Relaxed point defects in Sc3GeN2 (P63/mmc)

Each is one defect in a periodic cell, named by the atoms that it adds and removes. Nearby atoms may have rearranged, and its site needn't be the most stable one. Unless it was free, the lattice is the bulk crystal's, which may come from another functional.

One interstitial H atom (Ge8HN16Sc24), relaxed in r2SCAN with the lattice free:
49
Lattice="3.2242 5.5845 0 3.2242 -5.5845 0 0 0 -18.6724" pbc="T T T"
Sc 3.226 -5.566 -18.658
Sc 1.619 -2.782 -18.658
Sc 4.834 -2.782 -18.658
Sc 3.226 0.013 -18.669
N 3.226 3.736 -17.35
N 3.226 -1.857 -17.329
N 1.607 0.948 -17.329
N 4.846 0.948 -17.329
Sc 1.617 -0.916 -16.191
Sc 4.836 -0.916 -16.191
Sc 3.226 1.872 -16.191
Sc 3.226 -3.71 -16.108
H 3.226 -3.71 -13.994
Ge 3.226 0.013 -13.994
Ge 1.791 2.907 -13.994
Ge 4.662 2.907 -13.994
Ge 3.226 5.394 -13.994
Sc 3.226 -3.71 -11.88
Sc 1.617 -0.916 -11.797
Sc 4.836 -0.916 -11.797
Sc 3.226 1.872 -11.797
N 3.226 -1.857 -10.659
N 1.607 0.948 -10.659
N 4.846 0.948 -10.659
N 3.226 3.736 -10.638
Sc 3.226 -5.566 -9.33
Sc 1.619 -2.782 -9.33
Sc 4.834 -2.782 -9.33
Sc 3.226 0.013 -9.319
N 3.226 -3.71 -7.995
N 1.616 -0.917 -7.994
N 4.837 -0.917 -7.994
N 3.226 1.873 -7.994
Sc 3.226 -1.849 -6.836
Sc 1.614 0.944 -6.836
Sc 4.839 0.944 -6.836
Sc 3.226 3.736 -6.841
Ge 3.226 -5.577 -4.658
Ge 1.61 -2.777 -4.658
Ge 4.843 -2.777 -4.658
Ge 3.226 0.013 -4.658
Sc 3.226 -1.849 -2.48
Sc 1.614 0.944 -2.48
Sc 4.839 0.944 -2.48
Sc 3.226 3.736 -2.475
N 3.226 -3.71 -1.321
N 1.616 -0.917 -1.322
N 4.837 -0.917 -1.322
N 3.226 1.873 -1.322
